Relaxed point defects in Ru2TeS3 (R3)

Each is one defect in a periodic cell, named by the atoms that it adds and removes. Nearby atoms may have rearranged, and its site needn't be the most stable one. Unless it was free, the lattice is the bulk crystal's, which may come from another functional.

One Te vacancy (Ru32S48Te15), relaxed in r2SCAN+rVV10:
95
Lattice="-8.2669 -4.7729 6.7416 0 9.5458 6.7416 -8.2669 4.7729 -6.7416" pbc="T T T"
Ru -8.285 4.8 -6.564
Te -8.227 4.779 -2.892
S -10.339 2.365 -2.131
S -9.31 7.775 -2.126
S -4.823 4.359 -2.038
Te -7.134 1.782 -1.277
Te -11.421 5.321 -1.278
Te -6.201 7.228 -1.278
S -8.247 4.765 -0.375
Ru -12.479 -0.034 0.065
Ru -4.208 -0.029 0.078
Ru -10.278 3.517 0.103
Ru -2.052 3.506 0.108
Ru -14.466 3.665 0.074
Ru -6.142 3.673 0.106
Ru -8.337 7.116 0.084
Ru -6.132 10.677 0.065
Ru -10.323 10.821 0.082
Ru -8.272 0.01 0.197
Ru -12.399 7.154 0.191
Ru -4.165 7.162 0.212
S -12.415 2.392 0.519
S -4.141 2.375 0.542
S -8.266 9.544 0.527
S -14.463 -0.132 1.336
S -6.198 -0.148 1.337
S -0.965 1.913 1.305
S -13.569 5.441 1.33
S -10.328 7.006 1.333
S -5.05 8.973 1.282
S -9.432 12.611 1.332
S -9.231 1.827 1.373
S -5.288 5.422 1.352
S -11.344 -0.631 2.04
S -3.063 -0.614 2.073
S -15.532 2.979 2.075
S -7.26 2.962 2.087
S -10.338 4.807 2.086
S -2.082 4.798 2.096
S -7.208 6.524 2.081
S -11.399 10.125 2.076
S -6.185 11.986 2.09
S -12.416 2.4 2.702
S -4.146 2.375 2.737
S -8.261 9.548 2.706
Ru -14.364 1.227 3.241
Ru -10.424 1.215 3.2
Ru -2.099 1.269 3.244
Ru -12.443 4.708 3.247
Ru -10.255 8.352 3.247
Ru -6.23 8.402 3.227
Ru -6.134 1.187 3.264
Ru -4.177 4.697 3.271
Ru -8.27 4.767 3.347
Ru -8.295 11.874 3.25
Te -8.302 -0.007 3.85
Te -12.4 7.161 3.846
Te -4.129 7.153 3.85
S -10.358 -2.379 4.601
S -5.141 -0.592 4.614
S -9.357 2.943 4.628
S -14.48 4.75 4.614
S -6.217 4.745 4.624
S -9.272 6.566 4.612
S -1.007 6.572 4.617
S -13.453 10.166 4.606
S -5.169 10.176 4.601
Te -2.076 9.643 5.443
Te -7.167 -3.012 5.452
Te -6.21 2.462 5.473
Te -11.309 4.111 5.463
Te -3.023 4.133 5.474
Te -15.57 7.725 5.477
Te -7.298 7.731 5.456
Te -10.333 9.631 5.457
S -12.399 7.151 6.349
S -8.32 0.001 6.354
S -4.134 7.162 6.359
Ru -8.356 2.337 6.818
Ru -6.139 5.922 6.818
Ru -10.317 6.033 6.808
S -8.273 4.765 7.263
S -10.348 2.191 8.043
S -5.047 4.252 8.07
S -9.429 7.813 8.056
S -7.204 1.769 8.818
S -11.394 5.351 8.808
S -6.203 7.201 8.816
S -8.27 4.77 9.448
Ru -10.257 3.576 9.983
Ru -6.241 3.649 9.992
Ru -8.309 7.093 9.983
Ru -8.264 0.002 10.089
Ru -12.363 7.175 10.075
Ru -4.133 7.161 10.083
